Relaxed surfaces of GaPSe2S2 (P21/c)

Miller indices refer to the conventional cell with roughly a = 8.8 Å, b = 8.0 Å, c = 12.2 Å, beta = 135.5°. A slab's termination, or an adsorbate's site, needn't be the most stable one. Unless it was free, the lattice is the bulk crystal's, which may come from another functional.

A (100) slab (8 Ga, 8 P, 16 S and 16 Se atoms), relaxed in r2SCAN+rVV10:
48
Lattice="8.1035 0 0 0 11.9118 0 0 0 23.4589" pbc="T T F"
S 3.657 1.231 6.949
S 0.395 7.187 6.949
Se 0.093 1.41 7.045
Se 3.958 7.366 7.045
S 1.854 4.426 7.137
S 2.197 10.382 7.137
Se 5.907 4.12 7.324
Se 6.249 10.076 7.324
P 1.953 0.418 7.756
P 2.099 6.374 7.756
Ga 3.697 3.306 7.897
Ga 0.355 9.262 7.897
Ga 7.759 1.49 9.403
Ga 4.397 7.446 9.403
P 5.994 4.388 9.528
P 6.161 10.344 9.528
Se 1.848 0.664 9.973
Se 2.204 6.62 9.973
S 5.901 0.382 10.135
S 6.254 6.338 10.135
Se 4.141 3.405 10.256
S 7.708 3.579 10.339
Se 8.015 9.361 10.256
S 4.447 9.534 10.339
S 0.396 0.636 13.12
S 3.656 6.592 13.12
Se 3.963 0.809 13.202
Se 0.089 6.765 13.202
S 2.202 3.832 13.324
S 1.849 9.788 13.324
Se 6.255 3.551 13.486
Se 5.9 9.507 13.486
P 1.942 5.782 13.931
P 2.11 11.738 13.931
Ga 0.345 2.724 14.056
Ga 3.707 8.68 14.056
Ga 4.407 0.909 15.562
Ga 7.748 6.864 15.562
P 6.151 3.797 15.703
P 6.005 9.752 15.703
Se 2.197 0.095 16.135
Se 1.855 6.05 16.135
S 5.906 5.745 16.322
S 6.249 11.701 16.322
Se 8.01 2.804 16.414
Se 4.145 8.76 16.414
S 4.447 2.984 16.51
S 7.709 8.94 16.51

A (100) slab with CO added as an adsorbate (1 C, 8 Ga, 1 O, 8 P, 16 S and 16 Se atoms), relaxed in r2SCAN+rVV10 with the first 24 atoms held:
50
Lattice="8.1035 0 0 0 11.9118 0 0 0 23.4589" pbc="T T F"
S 3.657 1.231 5.699
S 0.395 7.187 5.699
Se 0.093 1.41 5.795
Se 3.958 7.366 5.795
S 1.854 4.426 5.887
S 2.197 10.382 5.887
Se 5.907 4.12 6.074
Se 6.249 10.076 6.074
P 1.953 0.418 6.506
P 2.099 6.374 6.506
Ga 3.697 3.306 6.647
Ga 0.355 9.262 6.647
Ga 7.759 1.49 8.153
Ga 4.397 7.446 8.153
P 5.994 4.388 8.278
P 6.161 10.344 8.278
Se 1.848 0.664 8.723
Se 2.204 6.62 8.723
S 5.901 0.382 8.885
S 6.254 6.338 8.885
Se 4.141 3.405 9.006
Se 8.015 9.361 9.006
S 7.708 3.579 9.089
S 4.447 9.534 9.089
S 0.396 0.642 11.86
Se 3.963 0.819 11.942
S 3.658 6.597 11.871
Se 0.091 6.773 11.952
S 2.201 3.839 12.068
S 1.853 9.795 12.06
Se 6.255 3.555 12.234
Se 5.902 9.504 12.23
P 1.943 5.787 12.679
P 2.11 11.744 12.668
Ga 0.345 2.729 12.801
Ga 3.707 8.687 12.803
Ga 4.408 0.915 14.302
Ga 7.751 6.868 14.312
P 6.01 9.756 14.445
P 6.153 3.799 14.451
Se 2.2 0.096 14.872
Se 1.857 6.053 14.883
S 6.263 11.711 15.044
S 5.909 5.747 15.072
Se 8.014 2.807 15.159
Se 4.148 8.769 15.161
S 4.452 2.984 15.263
S 7.709 8.944 15.259
O 3.747 0.041 17.862
C 4.404 11.06 18.072

A (100) slab (8 Ga, 8 P, 16 S and 16 Se atoms), relaxed in HSE06+D4 with the first 24 atoms held:
48
Lattice="8.1035 0 0 0 11.9118 0 0 0 23.4589" pbc="T T F"
S 3.657 1.231 5.699
S 0.395 7.187 5.699
Se 0.093 1.41 5.795
Se 3.958 7.366 5.795
S 1.854 4.426 5.887
S 2.197 10.382 5.887
Se 5.907 4.12 6.074
Se 6.249 10.076 6.074
P 1.953 0.418 6.506
P 2.099 6.374 6.506
Ga 3.697 3.306 6.647
Ga 0.355 9.262 6.647
Ga 7.759 1.49 8.153
Ga 4.397 7.446 8.153
P 5.994 4.388 8.278
P 6.161 10.344 8.278
Se 1.848 0.664 8.723
Se 2.204 6.62 8.723
S 5.901 0.382 8.885
S 6.254 6.338 8.885
Se 4.141 3.405 9.006
Se 8.015 9.361 9.006
S 7.708 3.579 9.089
S 4.447 9.534 9.089
S 0.397 0.617 11.804
S 3.655 6.573 11.804
Se 3.949 0.785 11.859
Se 0.103 6.741 11.859
S 2.199 3.826 11.997
S 1.853 9.781 11.997
Se 6.262 3.54 12.147
Se 5.893 9.496 12.147
P 1.941 5.767 12.599
P 2.11 11.723 12.599
Ga 0.344 2.713 12.72
Ga 3.707 8.669 12.72
Ga 4.406 0.896 14.209
Ga 7.749 6.852 14.209
P 6.15 3.785 14.348
P 6.006 9.74 14.348
Se 2.202 0.077 14.789
Se 1.85 6.033 14.789
S 5.907 5.728 14.957
S 6.248 11.684 14.957
Se 7.997 2.801 15.069
S 4.448 2.976 15.146
Se 4.158 8.757 15.069
S 7.708 8.932 15.146

A (100) slab with CO added as an adsorbate (1 C, 8 Ga, 1 O, 8 P, 16 S and 16 Se atoms), relaxed in HSE06+D4 with the first 24 atoms held:
50
Lattice="8.1035 0 0 0 11.9118 0 0 0 23.4589" pbc="T T F"
S 3.657 1.231 5.699
S 0.395 7.187 5.699
Se 0.093 1.41 5.795
Se 3.958 7.366 5.795
S 1.854 4.426 5.887
S 2.197 10.382 5.887
Se 5.907 4.12 6.074
Se 6.249 10.076 6.074
P 1.953 0.418 6.506
P 2.099 6.374 6.506
Ga 3.697 3.306 6.647
Ga 0.355 9.262 6.647
Ga 7.759 1.49 8.153
Ga 4.397 7.446 8.153
P 5.994 4.388 8.278
P 6.161 10.344 8.278
Se 1.848 0.664 8.723
Se 2.204 6.62 8.723
S 5.901 0.382 8.885
S 6.254 6.338 8.885
Se 4.141 3.405 9.006
Se 8.015 9.361 9.006
S 7.708 3.579 9.089
S 4.447 9.534 9.089
S 0.393 0.617 11.803
S 3.653 6.572 11.813
Se 3.943 0.781 11.85
Se 0.103 6.735 11.86
S 2.203 3.822 12.004
S 1.845 9.778 11.997
Se 6.265 3.54 12.146
Se 5.886 9.49 12.142
P 1.94 5.764 12.607
P 2.106 11.721 12.597
Ga 0.347 2.712 12.724
Ga 3.699 8.67 12.725
Ga 4.41 0.901 14.198
Ga 7.741 6.854 14.21
P 6.148 3.789 14.347
P 6.006 9.746 14.341
Se 2.207 0.08 14.786
Se 1.841 6.035 14.796
S 6.261 11.694 14.934
S 5.897 5.733 14.956
Se 7.995 2.809 15.074
S 4.448 2.977 15.144
Se 4.16 8.768 15.074
S 7.706 8.937 15.141
O 3.791 11.897 17.859
C 4.465 11.015 18.032
